Relaxed structures from a DFT study of one CO molecule in hydrogenated amorphous silicon carbonitride (SiCN:H) with 39% H (modelled as Si36N22C28H54)

They can include metastable forms, forms that only their symmetry keeps from distorting, and reference structures, such as a clean host or a free molecule. Many lattices were held, and may come from another functional. Learned potentials proposed many of the starting structures, and made any amorphous part.

A cell of the film with one added CO (29 C, 54 H, 22 N, 1 O and 36 Si atoms), relaxed in r2SCAN+rVV10:
142
Lattice="11.5422 -0.4428 -0.017 -0.4551 11.1188 -0.7802 -0.0184 -0.7588 11.5805" pbc="T T T"
H 0.409 0.951 -0.055
Si 1.498 5.252 0.024
Si 5.454 7.432 -0.041
Si 2.526 2.323 0.081
N 11.325 4.272 0.11
H 2.976 7.937 0.196
Si 4.743 4.527 0.258
H 4.447 0.869 0.36
N 5.619 3.074 0.57
H 6.052 8.659 0.555
H 1.508 6.562 0.734
Si 11.205 2.685 0.826
C 2.808 4.095 0.814
H 3.01 0.028 0.927
C 7.896 0.02 0.899
H 9.771 2.297 0.928
C 3.542 0.988 0.965
H 10.717 10.452 1.013
Si 7.708 5.471 1.098
C 5.79 5.932 1.065
H 8.416 7.753 1.424
H 1.378 0.029 1.839
Si 6.241 3.119 2.146
H 9.601 6.667 2.079
C 8.521 6.861 2.059
N 7.768 4.008 2.151
H 4.493 9.247 2.168
H 0.135 10.27 2.372
C 0.488 -0.008 2.46
C 0.436 3.161 2.508
Si 2.173 3.851 2.593
H 6.943 9.102 2.569
H 2.888 10.295 2.6
Si 4.046 1.335 2.724
H 9.404 0.844 2.935
N 5.885 1.599 2.913
Si 5.505 5.806 2.96
H -0.167 3.844 3.117
N 5.174 4.12 3.08
H 10.372 5.003 3.149
H 1.213 5.89 3.181
N 6.606 8.5 3.32
Si 0.127 1.563 3.415
N 3.118 2.669 3.433
Si 4.887 8.632 3.449
N 4.318 6.992 3.528
N 1.988 5.335 3.55
Si 7.771 7.284 3.727
N 3.571 0.08 3.773
N 9.978 1.018 3.761
Si 8.124 4.403 3.877
H -0.047 7.578 4.03
H 7.206 10.384 4.012
C 9.899 5.001 4.139
H 10.506 9.671 4.123
C 6.878 5.788 4.287
Si 4.304 3.395 4.436
Si 3.112 6.224 4.516
Si 6.523 1.621 4.58
H 0.855 1.635 4.697
H 10.394 4.214 4.724
N 9.008 7.685 4.839
N 4.253 9.562 4.792
Si 10.388 6.65 4.898
C 7.888 2.913 4.963
C -0.443 10.27 5.041
C 7.578 0.245 5.242
Si 9.06 1.363 5.164
H 9.06 8.601 5.261
H 0.038 9.331 5.323
Si 4.056 0.105 5.411
C 4.074 4.93 5.431
C 4.967 1.892 5.519
H 0.83 -0.165 5.568
N 2.547 7.397 5.728
Si 5.795 5.655 5.865
H 6.359 8.06 5.945
Si 3.941 8.458 6.141
H 11.177 1.636 6.223
H 1.029 4.511 6.199
H 7.233 0.104 6.275
C 5.561 7.467 6.415
H 3.004 0.174 6.455
C 10.216 1.261 6.628
H 7.881 9.718 6.571
C 11.01 6.658 6.671
Si 7.885 3.469 6.778
Si 1.326 6.861 6.931
H 10.723 7.667 7.012
Si 3.285 4.753 7.062
C 1.474 5.035 7.055
Si 10.691 -0.45 7.227
Si 5.177 2.678 7.186
C 8.728 9.876 7.244
N 9.502 3.96 7.274
C 6.297 4.337 7.267
H 7.774 2.145 7.471
H 5.72 7.562 7.492
H 4.459 10.354 7.561
N 3.624 3.201 7.705
H 8.958 8.925 7.737
C 3.735 9.532 7.652
H 2.74 9.966 7.769
Si 9.998 5.533 7.858
H 7.955 6.777 7.894
H 1.413 -0.292 7.985
Si 10.124 2.458 8.034
H 5.701 1.728 8.206
N 4.068 5.819 8.246
C 0.508 -0.025 8.549
N 8.683 6.404 8.5
N 1.816 7.346 8.545
H -0.14 10.267 8.467
N 0.256 2.87 8.634
H 3.97 8.977 8.562
Si 0.799 4.5 8.715
H 8.838 -0.547 8.802
Si 5.521 5.077 8.919
H 1.429 8.183 8.968
H 3.44 0.936 9.334
Si 3.372 3.328 9.409
C 10.903 5.045 9.364
H 6.25 7.343 9.386
Si 0.949 1.509 9.495
Si 2.927 6.336 9.451
H 8.214 2.406 9.726
C 9.309 2.367 9.71
C 2.807 1.668 9.841
C 2.15 4.682 9.894
H -0.233 6.36 9.91
C 6.355 6.395 9.943
N 4.86 3.924 10.102
H 9.624 1.452 10.228
Si 8.172 6.231 10.151
Si 10.006 3.927 10.573
H 3.853 8.239 10.708
H 8.733 7.392 10.903
C 3.687 7.177 10.957
N 8.542 4.775 11.111
C 0.642 1.249 11.364
H 6.086 1.908 11.359
O 7.307 -0.544 11.515

A cell of the film with one added CO (29 C, 54 H, 22 N, 1 O and 36 Si atoms), relaxed in r2SCAN+rVV10:
142
Lattice="11.5422 -0.4428 -0.017 -0.4551 11.1188 -0.7802 -0.0184 -0.7588 11.5805" pbc="T T T"
Si 5.447 7.431 -0.053
Si 1.493 5.254 0.011
Si 2.517 2.321 0.067
N 11.321 4.276 0.095
Si 4.735 4.525 0.246
H 2.971 7.949 0.18
O 8.052 0.04 0.291
H 4.434 0.865 0.348
H 6.047 8.654 0.548
N 5.612 3.069 0.556
H 1.506 6.564 0.721
Si 11.197 2.689 0.809
C 2.802 4.094 0.801
H 2.997 0.027 0.916
H 9.763 2.312 0.914
C 3.53 0.986 0.954
H 10.695 10.468 0.982
Si 7.7 5.468 1.085
C 5.783 5.93 1.052
H 8.411 7.749 1.411
H 1.36 0.023 1.828
C 8.513 6.857 2.047
Si 6.234 3.112 2.134
N 7.76 4.005 2.14
H 9.593 6.663 2.069
H 4.484 9.245 2.155
H 0.092 10.27 2.349
C 0.462 -0.005 2.439
C 0.431 3.164 2.491
Si 2.167 3.85 2.579
H 6.932 9.099 2.555
H 2.876 10.292 2.588
Si 4.036 1.332 2.712
H 9.388 1.06 2.885
N 5.874 1.595 2.903
Si 5.497 5.803 2.947
H -0.171 3.849 3.099
N 5.166 4.116 3.066
H 10.361 5 3.137
H 1.208 5.89 3.166
N 6.598 8.498 3.308
Si 0.113 1.568 3.395
N 3.108 2.667 3.421
Si 4.878 8.63 3.436
N 1.981 5.334 3.537
N 4.31 6.99 3.515
N 9.958 1.061 3.733
Si 7.762 7.282 3.715
N 3.558 0.078 3.761
Si 8.113 4.402 3.866
H -0.057 7.574 4.015
H 7.201 10.384 4.003
C 9.889 4.997 4.127
H 10.487 9.675 4.105
C 6.868 5.787 4.275
Si 4.296 3.393 4.423
Si 3.104 6.222 4.503
Si 6.511 1.618 4.569
H 0.836 1.623 4.679
H 10.383 4.21 4.711
N 8.999 7.682 4.827
N 4.244 9.56 4.779
Si 10.38 6.647 4.885
C 7.874 2.913 4.952
C 11.085 9.826 5.004
C 7.571 0.245 5.233
Si 9.048 1.369 5.151
H 9.049 8.596 5.253
H 0.021 9.327 5.298
Si 4.045 0.102 5.399
C 4.067 4.928 5.418
H 0.819 -0.17 5.546
C 4.956 1.888 5.508
N 2.54 7.396 5.715
Si 5.786 5.654 5.853
H 6.351 8.059 5.932
Si 3.932 8.457 6.129
H 11.169 1.637 6.205
H 1.021 4.511 6.186
H 7.225 0.103 6.266
H 2.992 0.17 6.441
C 5.553 7.466 6.403
C 10.21 1.26 6.61
H 7.874 9.715 6.564
C 11.002 6.657 6.657
Si 7.876 3.468 6.766
Si 1.319 6.861 6.918
Si 3.277 4.752 7.049
C 1.467 5.034 7.042
H 10.715 7.666 6.998
Si 10.684 -0.45 7.21
Si 5.168 2.676 7.175
C 8.722 9.882 7.233
N 9.493 3.959 7.259
C 6.288 4.335 7.256
H 7.767 2.143 7.459
H 5.713 7.564 7.481
H 4.44 10.362 7.541
C 3.725 9.534 7.637
N 3.616 3.2 7.693
H 8.952 8.938 7.741
Si 9.99 5.533 7.843
H 2.726 9.959 7.757
H 7.944 6.772 7.881
H 1.409 -0.284 7.963
Si 10.118 2.457 8.017
H 5.693 1.727 8.197
N 4.062 5.817 8.233
H -0.139 10.265 8.445
C 0.504 -0.024 8.53
N 8.673 6.402 8.486
N 1.809 7.345 8.531
N 0.249 2.87 8.618
H 3.972 8.988 8.55
Si 0.792 4.5 8.702
H 8.835 -0.527 8.78
Si 5.513 5.074 8.907
H 1.432 8.188 8.951
H 3.434 0.936 9.321
C 10.894 5.045 9.349
Si 3.364 3.327 9.397
Si 2.922 6.337 9.437
H 6.238 7.338 9.374
Si 0.942 1.509 9.479
H 8.209 2.409 9.709
C 9.303 2.366 9.694
C 2.799 1.667 9.828
C 2.143 4.682 9.88
H -0.241 6.36 9.894
C 6.348 6.392 9.932
N 4.853 3.921 10.09
Si 8.165 6.226 10.138
H 9.616 1.452 10.214
C 6.675 10.062 10.49
Si 10 3.927 10.559
H 3.859 8.238 10.684
C 3.683 7.179 10.942
H 8.729 7.386 10.889
N 8.534 4.771 11.098
C 0.632 1.251 11.348
H 6.103 1.938 11.341
H 0.377 0.195 11.51

A cell of the film with one added CO (29 C, 54 H, 22 N, 1 O and 36 Si atoms), relaxed in r2SCAN+rVV10:
142
Lattice="11.5422 -0.4428 -0.017 -0.4551 11.1188 -0.7802 -0.0184 -0.7588 11.5805" pbc="T T T"
O 0.406 9.174 -0.528
Si 5.455 7.427 -0.053
H 0.42 0.936 -0.049
Si 1.507 5.233 0.008
Si 2.537 2.307 0.071
N 11.334 4.261 0.098
Si 4.75 4.518 0.245
H 2.977 7.893 0.192
C -0.119 8.564 0.279
H 4.457 0.851 0.354
H 6.05 8.661 0.532
N 5.628 3.066 0.56
H 1.531 6.537 0.727
Si 11.218 2.678 0.822
C 2.822 4.083 0.797
H 3.014 0.015 0.915
H 9.785 2.285 0.932
C 3.55 0.973 0.956
Si 7.712 5.466 1.096
C 5.794 5.926 1.055
H 10.758 10.555 1.147
H 8.421 7.744 1.421
H 1.414 0.153 1.919
Si 6.245 3.11 2.139
H 9.6 6.663 2.08
C 8.52 6.853 2.059
N 7.771 4.001 2.15
H 4.49 9.235 2.162
C 0.448 3.206 2.501
H 6.929 9.071 2.539
H 0.227 10.374 2.471
C 0.547 0.097 2.568
Si 2.192 3.858 2.575
H 2.896 10.287 2.591
Si 4.053 1.325 2.713
H 9.451 1.203 2.915
N 5.886 1.593 2.906
Si 5.506 5.799 2.951
H -0.147 3.931 3.066
N 5.173 4.113 3.068
H 10.355 5.008 3.142
H 1.227 5.892 3.162
N 6.604 8.491 3.311
N 3.117 2.66 3.417
Si 4.886 8.625 3.444
Si 0.154 1.667 3.488
N 2.002 5.338 3.533
N 4.322 6.986 3.522
Si 7.768 7.276 3.723
N 3.579 0.072 3.765
N 9.994 1.137 3.778
Si 8.118 4.397 3.878
H -0.055 7.575 4.023
H 7.23 10.393 3.952
C 9.892 4.996 4.137
H 10.467 9.701 4.117
C 6.874 5.782 4.283
Si 4.304 3.385 4.425
Si 3.118 6.218 4.509
Si 6.519 1.612 4.572
H 10.395 4.206 4.711
H 0.847 1.776 4.788
N 9.002 7.677 4.84
N 4.251 9.553 4.787
Si 10.383 6.645 4.894
C 7.871 2.912 4.966
C 11.069 9.84 5.015
C 7.582 0.235 5.218
Si 9.048 1.376 5.179
H 9.054 8.594 5.259
H 0.022 9.342 5.282
Si 4.054 0.095 5.405
C 4.075 4.919 5.421
C 4.963 1.879 5.512
H 0.79 -0.136 5.569
N 2.546 7.386 5.719
Si 5.792 5.646 5.859
H 6.355 8.05 5.938
Si 3.936 8.448 6.135
H 7.232 0.05 6.242
H 11.152 1.611 6.246
H 1.033 4.489 6.179
H 2.996 0.162 6.443
C 5.557 7.457 6.409
C 10.19 1.239 6.648
H 7.861 9.698 6.586
C 11.009 6.644 6.663
Si 7.875 3.46 6.777
Si 1.325 6.843 6.918
C 1.473 5.014 7.037
H 10.727 7.652 7.01
Si 3.284 4.739 7.05
Si 10.668 -0.469 7.242
Si 5.175 2.666 7.178
N 9.494 3.942 7.268
C 6.291 4.329 7.263
C 8.713 9.845 7.257
H 7.759 2.134 7.469
H 5.718 7.553 7.486
C 3.726 9.521 7.646
H 4.445 10.347 7.554
N 3.621 3.187 7.694
H 8.946 8.887 7.734
Si 9.997 5.516 7.845
H 2.729 9.948 7.765
H 7.963 6.771 7.89
H 1.394 -0.324 7.986
Si 10.114 2.444 8.04
H 5.696 1.716 8.2
N 4.067 5.805 8.234
N 8.687 6.39 8.495
N 1.818 7.328 8.526
H -0.151 10.247 8.48
C 0.494 -0.05 8.556
N 0.252 2.846 8.628
H 3.964 8.967 8.556
Si 0.799 4.474 8.697
H 8.831 -0.589 8.828
Si 5.518 5.065 8.908
H 1.411 8.15 8.957
H 3.44 0.921 9.32
C 10.904 5.017 9.342
Si 3.372 3.312 9.398
Si 2.925 6.322 9.436
H 6.253 7.328 9.373
Si 0.947 1.487 9.491
H 8.21 2.408 9.732
C 9.303 2.36 9.716
C 2.807 1.651 9.829
C 2.148 4.665 9.877
H -0.212 6.33 9.865
C 6.354 6.381 9.932
N 4.861 3.91 10.089
Si 8.17 6.219 10.144
H 9.614 1.444 10.235
Si 10.011 3.919 10.569
H 3.826 8.223 10.713
C 3.683 7.155 10.949
H 8.721 7.387 10.893
N 8.55 4.772 11.109
C 0.651 1.234 11.366
H 6.108 1.91 11.351

A cell of the film with one added CO (29 C, 54 H, 22 N, 1 O and 36 Si atoms), relaxed in r2SCAN+rVV10:
142
Lattice="11.5422 -0.4428 -0.017 -0.4551 11.1188 -0.7802 -0.0184 -0.7588 11.5805" pbc="T T T"
H 0.406 0.952 -0.058
Si 5.445 7.43 -0.051
Si 1.495 5.246 0.012
Si 2.53 2.317 0.07
N 11.322 4.264 0.102
Si 4.742 4.522 0.247
H 2.961 7.926 0.183
H 4.441 0.849 0.352
H 6.048 8.661 0.53
N 5.618 3.069 0.563
H 1.503 6.555 0.722
Si 11.209 2.677 0.815
C 2.811 4.091 0.801
H 2.997 0.023 0.926
H 9.777 2.279 0.922
C 3.537 0.979 0.957
Si 7.705 5.464 1.099
C 5.788 5.929 1.057
H 10.698 10.429 1.22
H 8.415 7.744 1.423
H 1.328 0.113 1.817
Si 6.238 3.111 2.14
H 9.6 6.659 2.083
C 8.519 6.853 2.06
N 7.764 4.002 2.152
H 4.488 9.238 2.159
C 0.528 0.04 2.546
C 0.441 3.182 2.495
H 0.312 10.347 2.458
Si 2.179 3.855 2.577
H 6.934 9.09 2.555
H 2.889 10.29 2.584
Si 4.045 1.329 2.713
H 9.43 1.158 2.901
N 5.88 1.594 2.908
Si 5.499 5.801 2.952
H -0.162 3.89 3.074
N 5.168 4.115 3.071
H 10.358 5.003 3.151
H 1.217 5.891 3.162
N 6.601 8.495 3.312
N 3.111 2.662 3.419
Si 4.882 8.627 3.441
Si 0.142 1.624 3.458
N 1.989 5.335 3.535
N 4.314 6.988 3.521
Si 7.763 7.278 3.726
N 3.572 0.073 3.761
N 9.98 1.108 3.761
Si 8.112 4.4 3.878
H -0.064 7.573 4.029
H 7.219 10.391 3.98
C 9.887 4.994 4.142
H 10.449 9.684 4.094
C 6.867 5.784 4.282
Si 4.297 3.388 4.425
Si 3.108 6.219 4.507
Si 6.514 1.615 4.575
H 10.385 4.204 4.721
H 0.84 1.73 4.755
N 8.993 7.675 4.848
N 4.246 9.556 4.783
Si 10.376 6.643 4.901
C 7.869 2.914 4.965
C 11.057 9.836 4.986
C 7.577 0.241 5.23
Si 9.046 1.379 5.167
H 9.049 8.595 5.261
H 0.006 9.34 5.268
Si 4.049 0.097 5.4
C 4.067 4.922 5.421
H 0.782 -0.152 5.523
C 4.957 1.883 5.511
N 2.538 7.39 5.716
Si 5.785 5.651 5.859
H 6.349 8.056 5.942
Si 3.929 8.452 6.132
H 11.156 1.64 6.225
H 1.019 4.498 6.186
H 7.231 0.075 6.259
H 2.991 0.165 6.436
C 5.55 7.462 6.41
C 10.197 1.26 6.629
H 7.885 9.722 6.604
C 11.002 6.653 6.671
Si 7.872 3.467 6.778
Si 1.32 6.851 6.92
Si 3.275 4.743 7.05
C 1.465 5.024 7.041
H 10.722 7.665 7.009
Si 10.684 -0.449 7.215
Si 5.168 2.67 7.177
N 9.487 3.959 7.277
C 6.285 4.332 7.261
C 8.746 9.87 7.263
H 7.761 2.142 7.47
H 5.706 7.555 7.488
H 4.429 10.359 7.546
C 3.712 9.53 7.638
N 3.614 3.192 7.695
H 8.987 8.914 7.74
H 2.712 9.955 7.749
H 1.446 -0.162 7.859
Si 9.995 5.529 7.861
H 7.987 6.829 7.921
Si 10.114 2.454 8.034
H 5.691 1.721 8.199
N 4.059 5.807 8.234
H -0.001 10.226 8.338
C 0.552 -0.005 8.479
N 8.696 6.415 8.523
N 1.817 7.334 8.527
N 0.25 2.859 8.624
H 3.948 8.981 8.552
Si 0.794 4.486 8.703
H 8.875 -0.567 8.841
Si 5.509 5.066 8.906
H 1.434 8.167 8.955
H 3.441 0.93 9.323
Si 3.367 3.32 9.4
C 10.901 5.024 9.357
Si 2.92 6.326 9.439
H 6.248 7.327 9.374
Si 0.952 1.501 9.48
H 8.208 2.399 9.725
C 9.302 2.357 9.709
C 2.808 1.661 9.832
C 2.144 4.67 9.882
H -0.22 6.325 9.907
C 6.338 6.378 9.931
N 4.856 3.914 10.091
H 9.617 1.44 10.223
Si 8.147 6.209 10.158
C 10.576 8.682 10.353
Si 10.004 3.914 10.568
H 3.837 8.229 10.698
O -0.09 8.497 10.742
C 3.676 7.166 10.947
H 8.651 7.37 10.944
N 8.538 4.761 11.11
C 0.646 1.245 11.351
H 6.093 1.909 11.353

A cell of the film with one added CO (29 C, 54 H, 22 N, 1 O and 36 Si atoms), relaxed in r2SCAN+rVV10:
142
Lattice="11.5422 -0.4428 -0.017 -0.4551 11.1188 -0.7802 -0.0184 -0.7588 11.5805" pbc="T T T"
C 0.262 9.15 -0.405
Si 5.502 7.446 -0.073
Si 2.588 2.322 0.048
Si 1.562 5.25 -0.009
N -0.157 4.727 0.095
Si 4.8 4.534 0.224
H 3.022 7.914 0.175
H 4.511 0.869 0.332
O -0.112 8.443 0.401
N 5.682 3.085 0.539
H 6.097 8.68 0.511
H 1.607 6.537 0.728
Si 11.269 2.7 0.8
C 2.876 4.094 0.774
H 3.071 0.028 0.892
C 3.604 0.988 0.933
H 9.836 2.306 0.912
C 5.842 5.946 1.035
Si 7.761 5.488 1.076
H 8.477 7.765 1.403
H 11.263 -0.523 1.891
H 1.468 0.186 1.895
C 8.572 6.874 2.041
Si 6.296 3.13 2.119
N 7.821 4.023 2.131
H 9.65 6.676 2.067
H 4.537 9.253 2.142
H 0.266 10.394 2.431
C 0.595 0.126 2.539
C 0.499 3.23 2.48
H 6.978 9.09 2.517
Si 2.244 3.877 2.552
H 2.947 10.306 2.57
Si 4.104 1.343 2.691
H 9.502 1.228 2.894
N 5.937 1.613 2.886
Si 5.555 5.818 2.931
H -0.094 3.957 3.043
N 5.223 4.132 3.049
H 10.405 5.027 3.126
H 1.282 5.912 3.135
N 6.652 8.511 3.29
N 3.168 2.677 3.395
Si 4.934 8.645 3.424
Si 0.205 1.692 3.466
N 2.054 5.357 3.51
N 4.371 7.005 3.504
N 3.63 0.09 3.744
Si 7.816 7.297 3.705
N 10.044 1.162 3.757
Si 8.167 4.418 3.859
H 7.279 10.412 3.935
H -0.008 7.597 4.004
C 9.941 5.016 4.12
H 10.512 9.724 4.094
C 6.922 5.802 4.263
Si 4.353 3.404 4.404
Si 3.166 6.237 4.49
Si 6.569 1.631 4.552
H 10.443 4.227 4.696
H 0.899 1.797 4.766
N 9.049 7.698 4.822
N 4.3 9.573 4.767
C 7.92 2.932 4.946
Si 10.431 6.666 4.876
C -0.427 10.306 5.008
C 7.633 0.255 5.198
Si 9.097 1.398 5.158
H 9.101 8.615 5.242
H 0.069 9.365 5.257
Si 4.103 0.115 5.384
C 4.123 4.938 5.401
H 0.836 -0.113 5.544
C 5.013 1.898 5.491
N 2.594 7.405 5.701
Si 5.84 5.666 5.839
H 6.403 8.07 5.919
Si 3.985 8.468 6.115
H 7.284 0.074 6.223
H 11.202 1.635 6.227
H 1.078 4.514 6.161
H 3.044 0.182 6.421
C 5.605 7.477 6.389
C 10.239 1.262 6.627
C 11.057 6.666 6.645
H 7.909 9.721 6.566
Si 7.923 3.48 6.758
Si 1.372 6.865 6.902
Si 3.331 4.759 7.03
C 1.521 5.037 7.02
H 10.776 7.675 6.992
Si 10.717 -0.447 7.22
Si 5.223 2.685 7.158
N 9.541 3.965 7.249
C 6.339 4.348 7.242
C 8.761 9.869 7.236
H 7.808 2.155 7.45
H 5.766 7.572 7.467
H 4.493 10.367 7.534
C 3.774 9.541 7.626
N 3.669 3.207 7.674
H 8.995 8.912 7.715
H 2.776 9.969 7.744
Si 10.044 5.538 7.827
H 8.016 6.801 7.874
H 1.443 -0.298 7.96
Si 10.162 2.466 8.021
H 5.744 1.736 8.18
N 4.114 5.825 8.214
C 0.544 -0.028 8.532
N 8.737 6.415 8.479
N 1.864 7.35 8.512
H 4.011 8.987 8.536
H -0.097 10.267 8.455
N 0.3 2.867 8.608
Si 0.847 4.495 8.679
H 8.879 -0.563 8.806
Si 5.566 5.083 8.887
H 1.475 8.184 8.94
H 3.488 0.94 9.293
C 10.954 5.038 9.322
Si 3.42 3.331 9.378
Si 2.973 6.341 9.417
H 6.297 7.346 9.353
Si 0.996 1.508 9.47
H 8.258 2.433 9.713
C 9.352 2.384 9.698
C 2.856 1.669 9.806
H -0.162 6.35 9.846
C 2.197 4.684 9.858
C 6.398 6.399 9.911
N 4.91 3.927 10.068
Si 8.214 6.243 10.126
H 9.661 1.468 10.216
Si 10.061 3.942 10.55
H 3.874 8.244 10.693
C 3.728 7.177 10.93
H 8.744 7.417 10.878
N 8.601 4.797 11.091
C 0.7 1.255 11.345
H 6.163 1.929 11.331
H 0.449 0.198 11.506
